Relaxed crystal structures

BaTi5O11 (P21/c), relaxed in HSE06:
{"group": "P2_1/c", "cell": {"a": 7.527, "b": 14.06, "c": 9.937, "beta": 130.31}, "sites": [["Ba", "4e", 0.0382, 0.0814, 0.24], ["Ti", "4e", 0.0261, 0.6611, 0.6575], ["Ti", "4e", 0.2385, 0.176, 0.6892], ["Ti", "4e", 0.2974, 0.6614, 0.0529], ["Ti", "4e", 0.4749, 0.5097, 0.7293], ["Ti", "4e", 0.489, 0.1738, 0.069], ["O", "4e", 0.0215, 0.6046, 0.8414], ["O", "4e", 0.0124, 0.7472, 0.0078], ["O", "4e", 0.2112, 0.5716, 0.6718], ["O", "4e", 0.2337, 0.2389, 0.8697], ["O", "4e", 0.2468, 0.0871, 0.0234], ["O", "4e", 0.2691, 0.7405, 0.8763], ["O", "4e", 0.2823, 0.0831, 0.5863], ["O", "4e", 0.3017, 0.5911, 0.2301], ["O", "4e", 0.4786, 0.2409, 0.2415], ["O", "4e", 0.4987, 0.0987, 0.9114], ["O", "4e", 0.5066, 0.5745, 0.1088]]}
